Relaxed crystal structures

HgIn2S4 (I-4), relaxed in r2SCAN+rVV10:
{"group": "I-4", "cell": {"a": 5.663, "c": 11.111}, "sites": [["Hg", "2a", 0, 0, 0], ["In", "2b", 0, 0, 0.5], ["In", "2c", 0, 0.5, 0.25], ["S", "8g", 0.2731, 0.2405, 0.1366]]}

HgIn2Se3Br2 (C2), relaxed in r2SCAN+rVV10:
{"group": "C2", "cell": {"a": 13.032, "b": 5.864, "c": 9.272, "beta": 136.43}, "sites": [["Hg", "2a", 0, 0.05, 0], ["In", "4c", 0.1882, -0.0316, 0.7945], ["Se", "4c", 0.0768, 0.2789, 0.8515], ["Se", "2b", 0, 0.6941, 0.5], ["Br", "4c", 0.1997, 0.7155, 0.3004]]}

HgIn2S3I2 (C2), relaxed in r2SCAN+rVV10:
{"group": "C2", "cell": {"a": 13.188, "b": 5.795, "c": 9.191, "beta": 135.92}, "sites": [["Hg", "2a", 0, 0.05, 0], ["In", "4c", 0.1791, -0.0702, 0.7897], ["S", "4c", 0.0993, 0.2364, 0.8807], ["S", "2b", 0, 0.6765, 0.5], ["I", "4c", 0.2041, 0.6933, 0.3173]]}

HgIn2Se2Br3 (P-1), relaxed in r2SCAN+rVV10:
{"group": "P-1", "cell": {"a": 10.672, "b": 7.415, "c": 7.614, "alpha": 89.08, "beta": 119.65, "gamma": 80.11}, "sites": [["Hg", "2i", 0.4978, 0.1475, 0.5862], ["In", "2i", 0, 0.1787, 0.1491], ["In", "2i", 0.0467, 0.3109, 0.6937], ["Se", "2i", 0.859, 0.1664, 0.7506], ["Se", "2i", 0.8587, 0.3837, 0.2866], ["Br", "2i", 0.2001, 0.3434, 0.1685], ["Br", "2i", 0.2547, 0.0444, 0.7606], ["Br", "2i", 0.4975, 0.4266, 0.763]]}

HgIn2O2IBr2 (P-1), relaxed in r2SCAN+rVV10:
{"group": "P-1", "cell": {"a": 5.42, "b": 5.42, "c": 15.555, "alpha": 93.59, "beta": 87.88, "gamma": 83.1}, "sites": [["Hg", "2i", 0.1905, 0.8783, 0.5332], ["In", "2i", 0.2419, 0.0127, 0.0642], ["In", "2i", 0.7415, 0.5124, 0.0642], ["O", "2i", 0.4972, 0.2542, 0.0215], ["O", "2i", 0.9973, 0.7542, 0.0216], ["Br", "2i", 0.4761, 0.7878, 0.1906], ["Br", "2i", 0.9746, 0.2863, 0.1909], ["I", "2i", 0.5718, 0.6602, 0.6185]]}

Hg2In4O2S5Cl2 (Pm), relaxed in r2SCAN+rVV10:
{"group": "Pm", "cell": {"a": 6.992, "b": 4.024, "c": 24.677, "beta": 91.53}, "sites": [["Hg", "1a", 0, 0, 0], ["Hg", "1a", 0.3149, 0, 0.146], ["Hg", "1b", 0.4776, 0.5, 0.9963], ["Hg", "1b", 0.8141, 0.5, 0.6837], ["In", "1a", 0.1842, 0, 0.3724], ["In", "1a", 0.2901, 0, 0.6856], ["In", "1a", 0.6427, 0, 0.8415], ["In", "1a", 0.6844, 0, 0.3723], ["In", "1b", 0.1339, 0.5, 0.8434], ["In", "1b", 0.442, 0.5, 0.4548], ["In", "1b", 0.8333, 0.5, 0.1394], ["In", "1b", 0.942, 0.5, 0.4548], ["O", "1a", 0.4398, 0, 0.4287], ["O", "1a", 0.9393, 0, 0.4287], ["O", "1b", 0.1869, 0.5, 0.3986], ["O", "1b", 0.6865, 0.5, 0.3985], ["S", "1a", 0.2974, 0, 0.7881], ["S", "1a", 0.3305, 0, 0.0397], ["S", "1a", 0.6694, 0, 0.1732], ["S", "1a", 0.9703, 0, 0.6435], ["S", "1a", 0.9778, 0, 0.8973], ["S", "1b", 0.1511, 0.5, 0.183], ["S", "1b", 0.4591, 0.5, 0.654], ["S", "1b", 0.4759, 0.5, 0.8944], ["S", "1b", 0.8029, 0.5, 0.7893], ["S", "1b", 0.8219, 0.5, 0.0374], ["Cl", "1a", 0.4267, 0, 0.2989], ["Cl", "1a", 0.9279, 0, 0.2991], ["Cl", "1b", 0.1985, 0.5, 0.5282], ["Cl", "1b", 0.6995, 0.5, 0.5283]]}

Hg2In4O2SeS4Cl2 (Pm), relaxed in r2SCAN+rVV10:
{"group": "Pm", "cell": {"a": 7.018, "b": 4.04, "c": 24.896, "beta": 91.51}, "sites": [["Hg", "1a", 0, 0, 0], ["Hg", "1a", 0.3147, 0, 0.1579], ["Hg", "1b", 0.4632, 0.5, 0.9938], ["Hg", "1b", 0.8105, 0.5, 0.6859], ["In", "1a", 0.1814, 0, 0.3792], ["In", "1a", 0.2873, 0, 0.6885], ["In", "1a", 0.6415, 0, 0.8427], ["In", "1a", 0.6818, 0, 0.3791], ["In", "1b", 0.1305, 0.5, 0.8445], ["In", "1b", 0.4392, 0.5, 0.4603], ["In", "1b", 0.8297, 0.5, 0.1465], ["In", "1b", 0.9393, 0.5, 0.4603], ["O", "1a", 0.4371, 0, 0.4346], ["O", "1a", 0.9366, 0, 0.4347], ["O", "1b", 0.1842, 0.5, 0.4049], ["O", "1b", 0.6838, 0.5, 0.4048], ["S", "1a", 0.2949, 0, 0.79], ["Se", "1a", 0.3307, 0, 0.0472], ["S", "1a", 0.6691, 0, 0.1818], ["S", "1a", 0.9679, 0, 0.6471], ["S", "1a", 0.9759, 0, 0.8981], ["S", "1b", 0.1449, 0.5, 0.1914], ["S", "1b", 0.4557, 0.5, 0.6575], ["S", "1b", 0.4729, 0.5, 0.8944], ["S", "1b", 0.8003, 0.5, 0.7911], ["Se", "1b", 0.8127, 0.5, 0.0416], ["Cl", "1a", 0.4242, 0, 0.3064], ["Cl", "1a", 0.9254, 0, 0.3067], ["Cl", "1b", 0.1956, 0.5, 0.5329], ["Cl", "1b", 0.6966, 0.5, 0.533]]}

Hg2In4O2SeS4Cl2 (P1), relaxed in r2SCAN+rVV10:
{"group": "P1", "cell": {"a": 7.004, "b": 4.029, "c": 25.456, "alpha": 89.19, "beta": 93.48, "gamma": 89.97}, "sites": [["In", "1a", 0.184, 0, 0.96], ["In", "1a", 0.6839, 0.0003, 0.9591], ["In", "1a", 0.4519, 0.493, 0.0395], ["In", "1a", 0.9512, 0.493, 0.0394], ["O", "1a", 0.4469, -0.0047, 0.0141], ["O", "1a", 0.945, -0.0047, 0.0139], ["O", "1a", 0.1898, 0.4978, 0.9852], ["O", "1a", 0.6892, 0.498, 0.9845], ["Cl", "1a", 0.4156, 0.0059, 0.8883], ["Cl", "1a", 0.9208, 0.0075, 0.8883], ["Cl", "1a", 0.2166, 0.4867, 0.1105], ["Cl", "1a", 0.7179, 0.4866, 0.1107], ["S", "1a", 1.0059, -0.0227, 0.2227], ["S", "1a", 0.4909, 0.4764, 0.2327], ["Hg", "1a", 0.8491, 0.4741, 0.2597], ["In", "1a", 0.329, -0.0263, 0.2648], ["S", "1a", 0.3498, -0.0354, 0.364], ["S", "1a", 0.851, 0.4645, 0.3628], ["In", "1a", 0.7056, -0.04, 0.414], ["In", "1a", 0.1847, 0.4597, 0.4171], ["S", "1a", 0.5396, 0.4556, 0.4661], ["S", "1a", 1.0404, -0.0452, 0.4689], ["In", "1a", 0.5651, 0.4472, 0.5647], ["Hg", "1a", 1.0541, -0.0576, 0.5744], ["S", "1a", 0.4114, -0.0558, 0.5999], ["S", "1a", 0.8853, 0.4395, 0.6072], ["Hg", "1a", 0.3886, 0.2144, 0.7488], ["Hg", "1a", 0.8843, 0.2178, 0.7468], ["Se", "1a", 0.6454, 0.578, 0.7845], ["Se", "1a", 0.1303, 0.8496, 0.7142]]}
